Relaxed point defects in Ti3CuAl8 (P4/mmm)

Each is one defect in a periodic cell, named by the atoms that it adds and removes. Nearby atoms may have rearranged, and its site needn't be the most stable one. Unless it was free, the lattice is the bulk crystal's, which may come from another functional.

One interstitial H atom (Al16Cu2HTi6), relaxed in r2SCAN with the lattice free:
25
Lattice="-3.9622 -3.9419 0 0 7.8838 0 0 19.7095 -11.6988" pbc="T T T"
Al -1.982 15.797 -9.896
Al -3.958 17.76 -9.9
Al -1.982 19.724 -9.896
Al -0.046 17.76 -9.803
Al -1.973 13.819 -7.868
Ti -0.005 15.793 -7.881
Al -2.001 17.76 -7.851
Ti -0.005 19.728 -7.881
Al -1.985 11.848 -5.884
Al -0.006 13.819 -5.882
Al -1.985 15.789 -5.884
Al -0.006 17.76 -5.887
Al -2.001 5.935 -3.918
Ti -0.005 7.902 -3.887
Al -1.973 9.877 -3.9
Ti -0.005 11.851 -3.887
Al -0.046 5.935 -1.966
Al -1.982 3.971 -1.872
Al -3.958 5.935 -1.868
Al -1.982 7.898 -1.872
Cu -2.07 -1.949 -0.035
H -3.533 1.993 -0.035
Cu -1.844 1.993 -0.035
Ti -0.004 4.023 -0.035
Ti -0.004 7.846 -0.035
